Relaxed point defects in OSZn2 (Pna21)

Each is one defect in a periodic cell, named by the atoms that it adds and removes. Nearby atoms may have rearranged, and its site needn't be the most stable one. Unless it was free, the lattice is the bulk crystal's, which may come from another functional.

Zn in place of one S atom (O16S15Zn33, charge +4), loosely relaxed in r2SCAN:
64
Lattice="-6.1045 -6.97 5.727 6.1045 -6.97 5.727 -6.1045 6.97 5.727" pbc="T T T"
Zn 0.672 -2.427 2.263
Zn -2.371 -0.983 2.368
O -0.397 -0.865 2.881
Zn -3.382 -2.717 4.815
Zn -0.345 -0.719 4.869
Zn -3.795 -5.889 5.159
Zn 2.388 -5.912 5.223
Zn -0.676 -4.552 5.16
Zn -3.74 1.06 5.201
O -5.678 -6.079 5.688
O 0.459 -6.079 5.701
O -2.614 -4.371 5.656
O -5.671 0.879 5.737
O -2.618 2.615 5.726
S -5.486 4.348 5.672
O 3.498 -4.33 5.751
S -5.474 -2.756 5.814
S 0.561 -2.664 5.802
S -2.477 -0.832 5.754
Zn -2.709 -3.816 7.462
Zn -6.109 -6.287 7.55
Zn 0.451 -6.31 7.621
Zn 3.465 -4.176 7.724
Zn -5.742 0.72 7.727
Zn -2.807 2.654 7.684
Zn -2.101 -8.59 7.821
Zn 0.756 -9.446 8.019
Zn 0.855 -2.187 7.997
Zn -5.435 -2.439 8.119
Zn -2.393 -0.994 8.07
Zn -8.445 -0.964 8.193
O -3.539 -9.616 8.556
O 2.613 -9.511 8.602
S 2.461 -6.063 8.624
S -0.91 -4.611 8.62
S -6.587 -4.385 8.642
O -3.516 -2.574 8.64
O -6.566 -0.876 8.579
O -0.473 -0.912 8.607
S -6.645 2.657 8.596
O -0.47 -7.84 8.65
S -3.657 0.812 8.651
Zn -1.833 -6.413 9.46
Zn -3.48 -9.824 10.518
Zn -9.459 -2.755 10.568
Zn -3.385 -2.735 10.622
Zn -6.436 -0.691 10.568
Zn -0.381 -0.736 10.572
Zn -0.087 -7.819 10.729
Zn -0.737 -11.481 10.881
Zn -6.821 -4.522 10.942
S -2.552 -7.696 11.138
Zn -0.652 -4.455 11.081
O -5.736 -6.085 11.53
O -2.598 -4.338 11.511
S -5.54 -2.629 11.458
S -8.595 -0.765 11.496
S -2.46 -0.815 11.516
Zn -3.855 -5.812 11.569
Zn -5.949 -6.207 13.517
Zn -2.635 -4.098 13.517
S -3.688 -6.097 14.234
O -3.428 -9.52 14.298
S -6.757 -4.232 14.324

Zn in place of one S atom (O16S15Zn33, charge -2), loosely relaxed in r2SCAN:
64
Lattice="-6.1045 -6.97 5.727 6.1045 -6.97 5.727 -6.1045 6.97 5.727" pbc="T T T"
Zn 0.762 -2.339 2.291
Zn -2.229 -0.938 2.299
O -0.279 -0.702 2.803
Zn -3.363 -2.73 4.816
Zn -0.237 -0.619 4.794
Zn 2.369 -5.958 5.185
Zn -0.654 -4.491 5.196
Zn -3.762 1.001 5.157
Zn -3.73 -5.956 5.315
O -2.559 -4.329 5.606
O -5.721 -6.09 5.667
O 0.455 -6.068 5.747
O 3.485 -4.387 5.7
S -5.493 -2.642 5.749
S 0.589 -2.602 5.741
S -2.418 -0.823 5.688
O -5.674 0.868 5.695
O -2.646 2.556 5.738
S -5.546 4.3 5.707
Zn -3.262 -4.26 7.506
Zn 0.264 -6.276 7.738
Zn -5.422 -5.914 7.669
Zn 3.343 -4.17 7.663
Zn -5.786 0.723 7.672
Zn -2.713 2.697 7.713
Zn 0.831 -9.459 8.027
Zn -2.38 -1.081 8.011
Zn -2.264 -8.102 8.057
Zn 0.556 -2.539 8.066
Zn -5.493 -2.412 8.081
Zn -8.519 -1.071 8.196
S -0.853 -4.409 8.542
O -3.498 -9.7 8.603
O 2.731 -9.5 8.584
O -0.261 -7.961 8.609
S 2.448 -6.104 8.565
S -6.796 -4.254 8.642
O -3.563 -2.561 8.565
O -0.494 -0.939 8.618
O -6.554 -0.832 8.618
S -3.644 0.785 8.587
S -6.582 2.686 8.61
Zn -3.302 -6.234 8.822
Zn -3.402 -2.901 10.52
Zn -3.367 -9.7 10.573
Zn -0.432 -7.717 10.561
Zn -9.529 -2.835 10.552
Zn -6.426 -0.694 10.592
Zn -0.388 -0.728 10.604
Zn -0.694 -11.477 10.905
Zn -0.725 -4.551 10.874
Zn -3.831 -5.829 10.997
Zn -6.818 -4.511 10.964
S -8.559 -0.937 11.362
S -5.51 -2.642 11.455
S -2.513 -0.893 11.451
S -2.458 -7.867 11.639
O -5.767 -6.051 11.608
O -2.543 -4.317 11.595
Zn -5.786 -6.29 13.546
Zn -2.619 -4.188 13.534
O -3.631 -9.625 14.317
S -6.678 -4.303 14.329
S -3.643 -6.101 14.389

Zn in place of one S atom (O16S15Zn33, charge -4), loosely relaxed in r2SCAN:
64
Lattice="-6.1045 -6.97 5.727 6.1045 -6.97 5.727 -6.1045 6.97 5.727" pbc="T T T"
Zn 1.239 -1.559 2.236
O -0.684 -0.85 2.899
Zn -0.237 -0.633 4.779
Zn -3.345 -2.824 4.856
Zn -0.622 -4.493 5.098
Zn -3.73 0.981 5.141
Zn 2.399 -5.953 5.191
O -5.869 -6.054 5.658
O 3.479 -4.362 5.712
O -2.454 -4.303 5.702
S -5.493 -2.644 5.735
S 0.616 -2.602 5.75
S -2.444 -0.852 5.71
O -5.625 0.887 5.725
O -2.627 2.546 5.707
O 0.488 -6.063 5.751
S -5.466 4.389 5.814
Zn -3.761 -5.949 5.98
Zn -5.892 -6.209 7.696
Zn 0.241 -6.206 7.742
Zn 3.362 -4.159 7.673
Zn -5.756 0.747 7.718
Zn -2.725 2.708 7.679
Zn -2.807 -4.342 7.769
Zn 0.766 -9.5 8.022
Zn 3.64 -8.07 8.02
Zn 0.67 -2.455 8.047
Zn -2.337 -1.074 8.006
Zn -5.381 -2.468 8.052
Zn -2.148 -7.981 8.151
Zn -8.469 -0.991 8.227
Zn -3.707 -6.354 8.524
S 2.437 -6.1 8.545
O -3.359 -9.716 8.647
O 2.624 -9.655 8.609
O -0.181 -7.917 8.646
S -6.776 -4.235 8.628
O -3.475 -2.577 8.584
O -6.471 -0.878 8.593
O -0.453 -0.902 8.598
S -3.602 0.783 8.601
S -6.559 2.691 8.555
S -0.589 -4.265 8.685
Zn -3.368 -2.941 10.535
Zn -3.364 -9.654 10.581
Zn -0.384 -7.683 10.601
Zn -9.503 -2.8 10.561
Zn -6.368 -0.694 10.569
Zn -0.363 -0.733 10.577
Zn -3.748 -5.867 10.775
Zn -0.716 -11.437 10.853
Zn -6.787 -4.543 10.946
Zn -0.64 -4.472 11.009
S -5.477 -2.664 11.443
S -8.463 -0.95 11.363
S -2.524 -0.928 11.43
S -2.431 -7.805 11.643
O -5.718 -6.062 11.588
O -2.526 -4.385 11.585
Zn -5.663 -6.27 13.525
Zn -2.622 -4.331 13.566
O -3.54 -9.578 14.318
S -6.681 -4.332 14.286
S -3.641 -6.13 14.557

Zn in place of one S atom (O16S15Zn33, charge +1, atomic moments summing to 0.6 μB), relaxed in r2SCAN:
64
Lattice="-6.1045 -6.97 5.727 6.1045 -6.97 5.727 -6.1045 6.97 5.727" pbc="T T T"
Zn 0.694 -2.435 2.294
Zn -2.343 -1.024 2.33
O -0.389 -0.843 2.862
Zn -3.4 -2.716 4.808
Zn -0.32 -0.692 4.863
Zn -0.642 -4.524 5.141
Zn 2.372 -5.941 5.224
Zn -3.753 1.045 5.198
Zn -3.766 -5.89 5.258
O -2.568 -4.327 5.619
O -5.71 -6.077 5.658
O 0.45 -6.081 5.735
O 3.501 -4.377 5.746
S 0.582 -2.641 5.75
S -2.461 -0.824 5.736
O -5.661 0.889 5.737
O -2.613 2.597 5.746
S -5.521 4.322 5.716
S -5.505 -2.65 5.751
Zn -2.695 -3.975 7.51
Zn -5.919 -6.237 7.575
Zn 0.342 -6.256 7.701
Zn 3.402 -4.196 7.721
Zn -5.772 0.692 7.71
Zn -2.747 2.721 7.718
Zn 0.743 -9.432 8.026
Zn -2.179 -8.305 7.988
Zn 0.661 -2.487 8.068
Zn -5.438 -2.442 8.069
Zn -8.481 -1.062 8.084
Zn -2.376 -1.001 8.057
O -3.501 -9.568 8.611
O 2.632 -9.551 8.576
O -0.407 -7.872 8.608
S 2.461 -6.122 8.605
Zn -3.64 -5.997 8.639
S -6.662 -4.353 8.635
S -0.706 -4.391 8.6
O -3.511 -2.582 8.598
O -6.565 -0.891 8.614
O -0.464 -0.919 8.588
S -3.657 0.832 8.63
S -6.657 2.651 8.574
Zn -3.4 -9.752 10.606
Zn -0.318 -7.684 10.596
Zn -9.494 -2.781 10.585
Zn -3.387 -2.796 10.586
Zn -6.447 -0.698 10.583
Zn -0.366 -0.74 10.553
Zn -0.712 -11.452 10.88
Zn -0.704 -4.531 10.948
Zn -6.799 -4.536 10.966
Zn -3.74 -5.958 11.075
S -2.437 -7.85 11.493
O -5.673 -6.083 11.526
O -2.605 -4.371 11.507
S -5.526 -2.636 11.451
S -2.469 -0.855 11.476
S -8.587 -0.821 11.521
Zn -5.768 -6.274 13.497
Zn -2.697 -4.21 13.483
O -3.519 -9.593 14.339
S -6.704 -4.3 14.305
S -3.636 -6.14 14.373

Zn in place of one S atom (O16S15Zn33, charge +3, atomic moments summing to 0.5 μB), relaxed in r2SCAN:
64
Lattice="-6.1045 -6.97 5.727 6.1045 -6.97 5.727 -6.1045 6.97 5.727" pbc="T T T"
Zn 0.685 -2.453 2.297
Zn -2.36 -1.016 2.371
O -0.385 -0.874 2.892
Zn -3.403 -2.729 4.839
Zn -0.331 -0.72 4.88
Zn -3.767 -5.904 5.158
Zn 2.386 -5.907 5.222
Zn -0.678 -4.54 5.166
Zn -3.725 1.047 5.217
O -5.652 -6.075 5.721
O 0.454 -6.081 5.705
O -2.616 -4.37 5.699
O -2.608 2.616 5.731
S -5.485 4.354 5.708
O 3.516 -4.342 5.758
S -5.512 -2.67 5.775
S 0.576 -2.665 5.781
S -2.46 -0.841 5.759
O -5.645 0.897 5.751
Zn -6.029 -6.286 7.598
Zn 0.438 -6.305 7.636
Zn -2.667 -3.927 7.552
Zn 3.461 -4.191 7.732
Zn -5.756 0.704 7.727
Zn -2.768 2.672 7.701
Zn -2.228 -8.418 7.843
Zn 0.715 -9.427 8.047
Zn 0.744 -2.369 8.047
Zn -5.413 -2.433 8.084
Zn -8.462 -1.013 8.051
Zn -2.381 -1.005 8.078
O -3.52 -9.619 8.588
O 2.599 -9.529 8.609
O -0.494 -7.81 8.613
S 2.48 -6.093 8.629
S -0.725 -4.481 8.649
S -6.579 -4.375 8.64
O -3.5 -2.596 8.635
O -6.578 -0.895 8.566
O -0.465 -0.925 8.615
S -3.657 0.812 8.648
S -6.67 2.648 8.597
Zn -2.196 -6.257 9.226
Zn -9.473 -2.773 10.543
Zn -6.434 -0.695 10.541
Zn -3.424 -9.781 10.566
Zn -0.189 -7.717 10.63
Zn -3.394 -2.723 10.623
Zn -0.363 -0.722 10.579
Zn -0.705 -11.476 10.904
Zn -6.807 -4.511 10.954
Zn -0.644 -4.473 11.068
S -2.482 -7.704 11.256
S -8.588 -0.793 11.441
O -5.715 -6.081 11.525
Zn -3.834 -5.829 11.479
O -2.595 -4.335 11.493
S -5.534 -2.618 11.473
S -2.451 -0.813 11.516
Zn -5.886 -6.242 13.523
Zn -2.674 -4.13 13.51
O -3.465 -9.551 14.287
S -3.663 -6.119 14.256
S -6.733 -4.275 14.335

Zn in place of one S atom (O16S15Zn33, charge -1, atomic moments summing to 0.6 μB), loosely relaxed in r2SCAN:
64
Lattice="-6.1045 -6.97 5.727 6.1045 -6.97 5.727 -6.1045 6.97 5.727" pbc="T T T"
Zn 0.734 -2.35 2.286
Zn -2.234 -0.934 2.299
O -0.278 -0.699 2.793
Zn -3.367 -2.705 4.798
Zn -0.257 -0.64 4.781
Zn 2.36 -5.961 5.192
Zn -0.662 -4.491 5.192
Zn -3.756 1.029 5.17
Zn -3.746 -5.93 5.262
O -2.574 -4.318 5.579
O -5.714 -6.084 5.655
O 0.445 -6.067 5.748
O 3.487 -4.394 5.712
S -2.417 -0.806 5.695
O -5.671 0.875 5.709
O -2.62 2.572 5.745
S -5.552 4.298 5.702
S -5.487 -2.649 5.76
S 0.582 -2.607 5.75
Zn -3.252 -4.205 7.464
Zn -5.452 -5.919 7.643
Zn 0.276 -6.27 7.734
Zn 3.343 -4.182 7.679
Zn -5.79 0.734 7.692
Zn -2.718 2.701 7.719
Zn 0.814 -9.443 8.026
Zn -2.38 -1.074 8.02
Zn -2.258 -8.148 8.106
Zn 0.562 -2.539 8.078
Zn -5.497 -2.396 8.099
Zn -8.514 -1.086 8.19
S -0.872 -4.425 8.538
O -3.499 -9.666 8.603
O 2.716 -9.5 8.565
O -0.313 -7.947 8.614
S 2.437 -6.11 8.578
S -6.778 -4.262 8.641
O -3.566 -2.558 8.579
O -0.487 -0.931 8.607
O -6.572 -0.827 8.64
S -3.65 0.794 8.594
S -6.607 2.696 8.603
Zn -3.306 -6.182 8.78
Zn -3.397 -2.87 10.539
Zn -3.398 -9.74 10.581
Zn -0.377 -7.712 10.578
Zn -9.521 -2.816 10.58
Zn -6.446 -0.696 10.613
Zn -0.384 -0.726 10.592
Zn -0.701 -11.476 10.896
Zn -0.718 -4.553 10.865
Zn -6.795 -4.527 10.958
Zn -3.726 -5.975 11.082
O -5.683 -6.07 11.549
O -2.576 -4.368 11.544
S -5.513 -2.645 11.456
S -8.58 -0.894 11.459
S -2.504 -0.889 11.452
S -2.427 -7.914 11.63
Zn -5.783 -6.292 13.512
Zn -2.633 -4.183 13.503
O -3.617 -9.622 14.341
S -6.675 -4.306 14.315
S -3.637 -6.113 14.361

Zn in place of one S atom (O16S15Zn33, charge -3, atomic moments summing to 0.6 μB), loosely relaxed in r2SCAN:
64
Lattice="-6.1045 -6.97 5.727 6.1045 -6.97 5.727 -6.1045 6.97 5.727" pbc="T T T"
Zn 1.191 -1.589 2.246
O -0.673 -0.845 2.926
Zn -0.285 -0.652 4.828
Zn -3.339 -2.801 4.853
Zn -0.618 -4.486 5.089
Zn 2.398 -5.95 5.206
Zn -3.727 1.009 5.161
O -5.872 -6.046 5.616
O 0.484 -6.06 5.749
O 3.488 -4.365 5.735
O -2.45 -4.284 5.69
S -5.493 -2.64 5.73
S -2.457 -0.834 5.735
O -5.622 0.896 5.745
O -2.6 2.561 5.719
S 0.619 -2.603 5.763
S -5.465 4.388 5.806
Zn -3.78 -5.894 5.903
Zn -5.96 -6.263 7.603
Zn 0.28 -6.196 7.732
Zn -2.821 -4.304 7.743
Zn 3.395 -4.171 7.706
Zn -5.773 0.754 7.743
Zn -2.718 2.682 7.695
Zn 0.743 -9.458 8.031
Zn 3.645 -8.071 8.033
Zn -2.336 -1.068 8.032
Zn -2.203 -8.117 8.119
Zn -5.386 -2.464 8.054
Zn 0.688 -2.471 8.07
Zn -8.468 -0.994 8.18
Zn -3.759 -6.331 8.459
S -6.564 2.716 8.548
O 2.604 -9.64 8.607
O -0.291 -7.88 8.634
S 2.443 -6.109 8.565
S -6.716 -4.296 8.627
O -3.481 -2.575 8.599
O -6.493 -0.887 8.604
O -0.438 -0.9 8.581
S -3.616 0.785 8.618
O -3.348 -9.71 8.656
S -0.607 -4.286 8.676
Zn -3.372 -9.685 10.603
Zn -0.343 -7.668 10.613
Zn -3.363 -2.921 10.554
Zn -9.482 -2.78 10.593
Zn -6.376 -0.692 10.574
Zn -0.363 -0.738 10.555
Zn -0.724 -11.421 10.83
Zn -3.689 -5.912 10.751
Zn -6.763 -4.552 10.955
Zn -0.645 -4.474 11.012
S -5.482 -2.655 11.448
S -2.51 -0.918 11.445
O -5.65 -6.071 11.547
S -8.46 -0.912 11.46
S -2.417 -7.816 11.602
O -2.542 -4.399 11.572
Zn -5.627 -6.281 13.499
Zn -2.629 -4.322 13.562
O -3.505 -9.582 14.345
S -6.664 -4.334 14.262
S -3.62 -6.14 14.574
